Relaxed structures: amorphous Al74Na26 oxide

A learned potential made each cell by melting and quenching, and DFT then relaxed it at 0 K.

A cell of the glass, with its volume free (Al34Na12O57), relaxed in r2SCAN+rVV10:
103
Lattice="10.911 0 0 0 10.911 0 0 0 10.911" pbc="T T T"
O 6.505 7.882 0.006
Al 2.203 3.937 0.309
O 2.248 8.373 0.3
O 1.629 5.645 0.353
Na 6.28 10.296 0.5
Al 8.614 1.372 0.586
O 8.46 3.149 0.635
O 10.435 1.116 0.655
Al 0.522 8.652 0.73
O 7.643 5.538 0.833
O 4.064 10.553 1.112
Al 6.704 6.925 1.477
O 0.015 7.238 1.668
O 7.89 0.457 1.852
Al 8.37 4.371 1.947
O 1.646 3.848 1.969
Al 0.793 5.51 2.008
O 0.53 9.788 2.039
Na 5.071 4.295 2.125
Al 0.251 0.554 2.206
Al 3.518 0.59 2.375
O 9.878 5.163 2.498
O 5.323 6.572 2.49
O 1.862 1.22 2.624
O 8.007 7.582 2.594
O 4.173 2.207 2.768
Al 9.65 6.96 2.821
Al 2.505 2.923 3.21
O 7.281 4.095 3.227
O 10.02 1.129 3.428
Al 8.228 0.543 3.532
Na 1.675 8.216 3.542
O 1.252 5.997 3.672
O 4.334 0.007 3.814
O 3.551 4.276 4.014
Al 4.944 7.108 4.11
O 6.842 1.534 4.226
Al 5.057 1.597 4.238
O 6.059 8.563 4.241
Al 7.838 8.377 4.256
O 1.13 3.263 4.462
O 9.737 7.569 4.474
O 8.376 10.019 4.484
Al 10.619 2.189 4.746
Al 7.427 3.203 4.705
Al 2.049 4.877 4.722
O 3.628 8.215 4.689
Na 10.178 4.93 4.768
Al 4.74 9.584 4.825
O 9.112 3.013 5.068
O 5.216 6.052 5.535
O 4.192 2.247 5.642
Na 10.415 9.985 5.658
O 6.234 3.633 5.894
Al 4.417 4.252 5.859
O 7.717 7.6 5.928
O 0.184 1.131 6.026
O 2.661 4.816 6.308
Al 9.446 7.277 6.261
O 5.094 10.515 6.28
Na 7.295 10.003 6.55
O 10.005 5.756 6.739
Al 6.485 6.575 6.725
Na 1.85 2.77 6.899
Al 4.575 1.156 7.024
O 8.611 0.713 7.431
Al 10.119 1.645 7.391
O 7.444 5.267 7.365
Na 3.372 6.531 7.357
O 10.006 8.47 7.39
Na 3.834 9.175 7.5
O 10.415 3.332 7.562
O 3.043 0.978 7.774
Al 6.405 3.79 7.791
O 4.669 4.384 7.795
Al 9.141 4.592 7.779
O 1.612 9.403 7.787
O 5.706 7.567 7.932
O 5.908 1.834 7.973
Al 1.747 0.074 8.385
Al 0.481 8.261 8.483
Al 7.522 1.479 8.561
O 8.021 3.162 8.561
O 0.152 0.855 8.702
O 1.552 6.9 8.786
Na 0.578 4.851 8.884
Na 9.338 10.161 9.054
O 9.277 5.211 9.467
Al 4.628 4.709 9.576
Al 5.317 7.788 9.621
O 4.344 9.235 9.629
O 6.304 4.428 9.686
O 4.104 6.434 9.861
O 7.851 0.704 10.079
O 10.639 8.677 10.083
O 1.956 0.099 10.217
O 1.252 3.009 10.156
Al 7.956 4.349 10.223
Na 8.805 7.214 10.226
Al 0.707 1.41 10.289
Al 2.427 6.869 10.287
Al 3.19 9.842 10.75
O 3.864 3.891 10.877

A cell of the glass, with its volume free (Al34Na12O57), relaxed in r2SCAN+rVV10:
103
Lattice="10.7426 0 0 0 10.7426 0 0 0 10.7426" pbc="T T T"
O 1.958 3.939 0.046
Al 0.233 4.881 0.169
O 4.247 5.767 0.232
Al 5.816 6.564 0.25
Na 2.504 7.488 0.335
Na 8.15 0.661 0.454
O 10.451 1.054 0.591
O 1.087 9.506 0.598
O 0.474 6.492 0.838
O 6.508 5.063 0.907
O 4.583 10.474 0.957
O 4.894 2.727 1.181
Al 10.029 7.722 1.223
Al 8.167 5.342 1.397
O 5.732 7.913 1.382
Al 0.997 0.285 1.455
O 2.336 1.495 1.483
Al 4.712 4.494 1.532
O 8.351 7.144 1.531
Al 1.843 3.195 1.586
O 0.172 3.717 1.656
Al 4.109 1.269 1.761
Al 4.49 9.049 2.08
O 7.902 10.088 2.255
Al 7.173 8.478 2.429
O 2.873 8.577 2.399
O 2.917 4.203 2.478
O 8.521 4.309 2.695
Na 1.312 6.106 2.924
O 10.58 8.246 2.883
Na 6.708 3.187 3.133
Al 10.026 3.498 3.198
O 5.199 4.803 3.25
O 0.967 10.71 3.232
O 4.249 0.825 3.448
O 9.299 1.761 3.449
Al 1.477 8.975 3.37
O 5.578 9.171 3.461
Al 8.242 0.377 3.593
O 7.828 7.863 3.929
Al 3.63 4.698 4.004
O 10.637 4.917 4.166
O 0.659 2.585 4.307
Al 9.414 8.477 4.268
O 6.774 0.985 4.413
O 3.215 6.294 4.418
Na 5.569 6.889 4.399
Al 5.345 10.611 4.418
Al 10.679 0.919 4.458
Na 8.528 5.67 4.493
Na 2.581 1.458 4.663
O 9.385 10.249 4.659
O 1.623 8.426 4.99
O 2.848 3.698 5.339
O 7.005 3.78 5.389
Al 0.838 4.086 5.367
Al 2.403 7.04 5.731
Al 6.692 2.128 5.804
O 9.761 7.675 5.765
O 0.637 0.637 6.094
O 5.151 10.241 6.113
O 7.153 6.536 6.318
O 1.316 5.701 6.407
O 4.964 2.111 6.501
Al 6.648 4.926 6.641
Al 3.985 3.619 6.707
Na 0.445 9.002 6.693
O 8 1.745 6.826
O 10.246 3.854 6.797
O 4.955 5.023 6.831
Al 8.529 7.392 6.906
O 3.423 7.648 7.019
Na 8.869 10.572 7.011
Na 5.71 8.237 7.147
Al 4.562 0.547 7.367
Al 8.828 3.02 7.639
Al 0.031 5.41 7.556
Al 1.284 0.656 7.671
O 2.866 10.605 7.656
O 8.044 8.738 7.873
O 7.581 4.324 8.103
O 9.361 6.32 8.086
Al 3.026 8.831 8.219
O 3.34 3.565 8.293
Na 3.789 5.931 8.59
O 10.735 10.603 8.717
O 1.188 2.009 8.794
O 1.447 8.349 8.78
O 5.138 0.718 8.977
Al 1.875 3.574 9.132
O 0.651 4.868 9.076
O 9.168 2.363 9.197
Al 8.236 5.537 9.235
O 4.332 8.752 9.384
Na 5.288 2.872 9.623
Al 7.92 8.514 9.597
Al 10.479 1.422 9.673
O 7.075 6.853 9.689
Al 0.349 9.211 9.798
Al 5.263 10.1 10.063
O 6.942 9.732 10.268
O 9.56 8.502 10.353
O 9.13 5.022 10.649

A cell of the glass, with its volume free (Al34Na12O57), relaxed in r2SCAN+rVV10:
103
Lattice="10.7308 0 0 0 10.7308 0 0 0 10.7308" pbc="T T T"
Al 8.102 0.787 0.253
O 6.765 1.958 0.37
O 9.832 0.38 0.747
O 9.972 3.354 0.715
O 5.952 6.351 0.729
O 1.462 10.164 0.842
Al 3.482 4.216 1.125
O 3.943 8.541 1.143
O 4.918 3.2 1.225
Na 7.879 3.953 1.16
Na 2.982 1.302 1.359
O 1.289 7.362 1.385
O 8.025 8.332 1.52
O 2.019 3.435 1.656
O 7.255 0.304 1.854
Al 7.178 6.806 1.895
Al 2.312 8.713 1.938
Al 0.349 3.081 1.979
Al 4.466 7.034 2.003
Al 6.164 1.87 2.097
Al 0.208 10.669 2.245
O 3.726 5.47 2.275
O 8.401 5.735 2.455
Na 10.092 7.698 2.59
Al 8.002 9.742 2.686
Na 5.099 9.751 2.748
O 4.755 1.176 2.947
O 0.54 1.554 2.872
O 9.642 9.886 3.124
O 7.018 2.906 3.243
Na 1.563 6.092 3.164
O 5.938 7.139 3.176
O 1.422 9.633 3.243
O 3.257 7.793 3.309
O 10.533 3.899 3.447
Na 5.666 4.709 3.428
Na 2.437 3.947 3.825
Al 9.3 5.104 3.826
O 7.018 9.419 4.062
O 10.26 6.416 4.491
Al 4.818 1.572 4.63
Al 0.103 2.157 4.552
Al 6.398 7.975 4.738
Al 7.718 2.752 4.938
O 9.212 1.869 4.998
Al 3.332 7.473 4.995
Al 1.018 9.681 4.974
O 8.168 4.535 5.06
O 3.867 2.99 5.233
Na 8.755 10.449 5.244
O 2.89 5.82 5.297
O 1.064 0.659 5.43
O 6.378 1.476 5.35
O 3.761 0.46 5.516
O 1.237 3.08 5.573
O 7.719 7.154 5.587
O 4.848 8.322 5.59
O 5.554 5.208 5.722
O 10.355 8.921 5.699
Al 9.553 7.383 5.786
O 2.368 8.768 5.841
Al 2.441 1.792 5.911
Al 3.969 4.631 6.079
Al 7.184 5.494 6.213
Al 3.857 9.646 6.356
Na 0.869 5.151 6.496
O 7.554 2.911 6.947
Al 6.801 1.316 7.048
O 7.809 10.65 7.184
O 9.981 6.723 7.352
Na 0.107 1.938 7.607
O 2.792 1.904 7.631
O 3.248 4.61 7.707
Na 0.77 8.525 7.739
O 7.436 5.649 7.916
O 3.966 10.047 8.034
Al 4.066 0.996 8.438
O 5.693 1.61 8.372
Al 8.78 0.065 8.57
Al 7.813 3.282 8.628
Al 9.112 5.979 8.674
O 10.537 10.59 8.692
O 9.276 4.183 8.783
Al 2.741 3.272 8.917
O 4.958 6.638 8.898
Al 3.401 5.93 8.983
O 1.062 3.228 9.18
O 8.456 1.672 9.279
O 2.165 7.165 9.255
Al 6.419 5.96 9.548
O 6.489 4.079 9.638
Na 4.238 8.597 9.692
O 3.792 2.027 9.891
O 8.031 6.876 9.886
Al 10.547 4.052 9.985
O 10.549 5.824 10.007
O 8.01 9.946 9.958
O 3.296 4.603 10.156
Al 5.446 2.751 10.264
O 10.339 8.476 10.319
Al 0.86 7.132 10.448
Al 0.148 10.208 10.366
Al 8.562 8.393 10.547

A cell of the glass, with its volume free (Al33Na11O55), relaxed in r2SCAN+rVV10:
99
Lattice="10.7588 0 0 0 10.7588 0 0 0 10.7588" pbc="T T T"
O 0.644 0.286 0.023
Al 2.106 5.103 0.171
Al 7.112 10.553 0.168
O 6.581 1.593 0.299
O 6.002 4.204 0.311
O 8.213 6.261 0.335
Al 7.771 4.621 0.532
O 0.8 6.159 0.582
Na 9.701 1.862 0.653
Al 8.231 7.864 0.887
O 8.45 0.038 1.345
O 3.201 4.768 1.469
Al 1.136 10.392 1.508
O 5.814 10.378 1.615
Al 4.811 4.171 1.717
O 9.808 8.377 1.661
O 1.689 8.71 1.72
Al 0.517 7.369 1.785
Al 5.986 1.337 1.928
O 4.502 2.362 1.908
O 2.817 0.167 1.997
O 8.146 4.243 2.149
O 7.374 8.182 2.376
O 4.414 8.164 2.466
Al 3.102 9.236 2.639
Al 9.172 9.856 2.629
Na 0.775 4.264 2.734
Al 5.912 8.983 2.727
O 0.102 10.702 2.905
Al 3.354 1.538 3.025
O 9.976 2.514 3.005
Na 3.306 6.278 3.07
O 5.445 4.852 3.182
Na 7.453 6.138 3.231
O 6.954 1.856 3.258
Al 8.354 2.984 3.26
O 0.803 6.591 3.303
O 1.904 2.276 3.56
Al 0.333 1.515 3.827
O 4.549 1.114 4.254
O 8.717 9.85 4.334
O 2.956 9.566 4.356
O 5.899 9.508 4.481
Al 6.251 2.251 4.88
O 7.886 3.365 4.925
Al 5.129 4.975 4.924
Al 0.152 6.345 4.883
O 9.169 6.137 4.993
Na 0.569 9.717 5.05
Al 4.383 10.309 5.063
O 3.628 5.708 5.208
Na 2.697 3.651 5.264
Al 7.351 10.104 5.364
O 0.146 1.188 5.52
O 0.723 4.785 5.464
Na 2.985 7.672 5.536
O 5.112 3.341 5.611
Al 8.172 4.904 5.653
O 6.574 5.753 5.687
O 0.645 7.69 5.944
O 6.767 0.961 5.975
Na 9.058 7.965 6.609
O 4.257 10.323 6.779
Al 10.516 1.647 7.095
O 7.616 9.697 7.089
Al 0.836 4.77 7.156
Na 4.565 1.784 7.274
O 8.1 4.668 7.424
Al 6.711 5.862 7.477
Al 7.316 0.729 7.723
O 2.34 3.843 7.721
Al 1.087 7.748 7.661
O 8.946 1.495 7.807
O 10.574 3.402 7.815
O 2.895 7.9 7.824
O 5.066 5.532 8.069
O 0.597 6.148 8.141
O 7.44 7.259 8.089
Al 3.838 9.47 8.209
O 1.034 1.249 8.277
O 6.787 2.462 8.372
Al 8.465 3.199 8.376
O 0.443 9.185 8.364
Al 3.804 4.359 8.63
Al 4.107 6.929 8.716
Al 6.917 8.833 8.684
Al 1.264 2.889 8.853
O 5.111 8.372 8.851
O 6.597 10.648 9.125
Al 1.2 10.48 9.224
O 4.331 2.875 9.333
O 2.94 10.358 9.354
O 3.197 5.719 9.637
Na 9.908 5.812 9.746
Al 6 2.78 9.919
O 8.601 3.656 10.056
O 1.466 3.531 10.398
O 7.583 8.877 10.385
Na 3.329 1.329 10.746

A cell of the glass, with its volume free (Al32Na12O54), relaxed in r2SCAN+rVV10:
98
Lattice="10.6481 0 0 0 10.6481 0 0 0 10.6481" pbc="T T T"
O 4.838 2.445 0.01
O 3.606 0.004 0.104
O 9.19 0.393 0.146
Al 7.557 4.758 0.214
O 5.744 5.192 0.186
Al 5.173 0.775 0.262
O 0.972 2.064 0.312
Al 2.128 4.954 0.646
O 0.397 5.067 0.566
O 5.031 7.999 0.62
O 7.531 8.846 0.751
O 1.465 9.07 0.902
O 2.872 6.515 0.982
Al 4.668 6.383 1.091
Al 2.715 10.277 1.535
O 8.321 4.034 1.64
Na 9.434 8.021 1.581
Al 6.065 8.949 1.669
O 5.627 0.081 1.853
Al 1.542 2.485 1.872
O 2.57 3.876 1.946
Al 10.041 4.594 1.887
Na 4.711 3.547 1.951
Al 2.245 7.809 1.96
Na 9.012 1.084 2.254
O 2.397 1.064 2.573
O 0.069 3.078 2.694
O 4.856 5.856 2.702
O 3.143 9.087 2.807
O 6.238 2.608 3.188
O 10.016 5.791 3.177
Al 7.511 3.802 3.273
O 6.146 8.259 3.315
Al 6.08 0.876 3.387
O 1.681 7.211 3.504
O 7.295 5.503 3.659
O 8.929 8.255 3.744
O 7.575 0.097 3.804
Na 3.288 4.8 3.984
Al 5.852 6.539 4
Al 8.62 6.59 4.243
Al 2.968 0.878 4.291
Al 7.463 9.023 4.333
O 8.672 3.21 4.378
Al 10.371 3.336 4.429
O 4.739 0.42 4.53
Al 0.605 6.262 4.59
Al 2.382 8.566 4.665
O 3.067 2.474 4.998
O 1.079 4.527 4.955
O 2.056 10.255 5.046
O 4.88 5.869 5.337
O 7.279 7.231 5.421
O 9.747 6.187 5.542
Na 8.513 1.337 5.604
O 0.302 2.123 5.552
O 3.935 8.44 5.635
O 1.354 7.488 5.85
Al 1.723 3.095 5.908
O 6.695 9.536 5.944
Al 4.947 9.893 5.892
Na 4.917 2.272 6.49
Al 4.361 6.966 6.561
Na 6.49 5.076 6.727
Na 0.805 0.205 6.839
Al 9.299 5.719 7.102
Al 7.159 8.11 7.07
O 8.507 4.235 7.238
O 7.206 1.678 7.44
O 3.03 6.133 7.433
O 4.858 0.035 7.456
O 2.148 3.363 7.543
Al 1.506 7.068 7.563
O 5.58 7.507 7.687
O 8.327 6.973 7.903
Al 6.518 0.203 8.08
O 4.923 4.018 8.056
Al 3.259 4.541 8.166
O 0.054 6.138 8.201
Al 8.195 2.875 8.279
O 7.631 9.431 8.345
O 1.862 8.253 8.741
O 9.727 2.352 8.835
O 0.838 0.121 9.104
Na 0.51 3.981 9.143
Na 4.029 8.967 9.187
Al 9.454 6.964 9.314
Na 2.688 1.694 9.448
O 7.22 3.568 9.618
Al 5.426 3.748 9.704
Na 6.593 7.343 9.743
Al 0.868 9.188 9.811
O 6.466 0.268 9.866
Al 10.436 1.248 9.947
O 2.951 4.507 9.852
O 9.884 8.51 9.91
Al 8.083 9.881 10.119
O 8.52 6.107 10.481

A cell of the glass, with its volume free (Al33Na11O55), relaxed in r2SCAN+rVV10:
99
Lattice="10.7046 0 0 0 10.7046 0 0 0 10.7046" pbc="T T T"
O 8.455 2.194 0.128
Na 6.405 3.322 0.077
Al 6.622 8.779 0.138
O 0.318 5.087 0.28
Na 9.104 6.383 0.373
Na 3.597 8.19 0.397
O 2.747 1.196 0.484
O 5.993 6.971 0.536
Al 1.014 0.806 0.72
O 0.33 2.288 1.457
Na 3.533 4.978 1.624
Al 0.83 8.38 1.552
Al 9.19 2.304 1.673
Al 0.422 4.066 1.658
O 1.115 10.1 1.679
O 9.794 8.311 1.924
O 6.931 8.99 1.918
O 4.164 9.708 1.936
Al 3.691 0.669 2.01
O 4.909 1.921 2.016
O 5.817 4.493 2.064
Al 6.18 6.163 2.121
O 9.411 3.971 2.31
O 7.963 6.365 2.309
O 1.738 7.336 2.612
Al 8.273 8.084 2.665
O 1.661 4.421 2.818
Al 5.312 8.855 2.843
O 8.857 1.214 2.948
Al 5.441 3.132 3.104
O 5.207 7.156 3.135
Na 10.243 10.21 3.258
Al 8.904 5.273 3.378
O 2.951 0.83 3.59
Al 1.317 5.99 3.57
Na 1.188 2.121 3.925
O 10.363 5.871 4.069
O 6.814 2.764 4.181
Al 8.112 1.633 4.441
O 7.836 8.156 4.382
O 5.32 9.748 4.425
O 4.671 3.93 4.572
O 7.777 5.215 4.68
Al 3.721 10.571 4.798
O 2.294 5.911 5.111
O 2.557 9.223 5.213
Al 6.833 9.408 5.254
O 7.765 0.157 5.42
Al 6.435 4.197 5.392
O 10.472 10.425 5.399
Al 3.185 4.276 5.496
Al 7.476 6.785 5.65
O 9.283 2.147 5.686
O 2.029 2.994 5.85
Na 0.138 4.44 5.917
Al 2.439 7.538 5.897
O 6.049 5.841 6.133
Al 1.171 9.84 6.141
O 3.891 0.806 6.269
Al 9.244 0.297 6.513
O 6.784 8.268 6.584
O 0.879 8.111 6.728
O 7.022 3.381 6.844
O 8.83 6.563 6.828
O 3.769 7.556 6.946
Al 2.536 1.696 6.997
O 3.875 4.632 7.061
Na 5.594 1.799 7.244
Al 8.614 2.826 7.189
Al 4.743 6.179 7.181
O 1.559 0.259 7.398
Al 9.991 7.766 7.409
O 9.154 9.339 7.558
Na 4.263 9.57 7.677
O 9.699 4.025 7.822
O 6.355 10.467 7.854
O 8.856 1.266 8.042
Al 7.414 9.088 8.032
Al 8.954 5.499 8.307
O 2.825 2.563 8.535
Al 3.45 4.563 8.822
O 1.979 5.461 8.819
O 4.926 5.916 8.899
O 10.171 6.745 8.888
Na 0.63 3.299 9.197
Na 1.014 9.608 9.171
O 7.274 7.9 9.33
Al 6.019 0.163 9.524
O 7.729 5.255 9.508
O 5.268 1.679 9.618
Al 6.409 6.355 9.652
Al 8.934 0.857 9.808
Al 0.938 6.302 9.863
O 10.631 0.569 10.094
Al 3.693 2.233 10.087
O 5.171 9.471 10.114
O 7.647 10.33 10.138
O 3.844 3.931 10.422
O 1.322 7.836 10.618
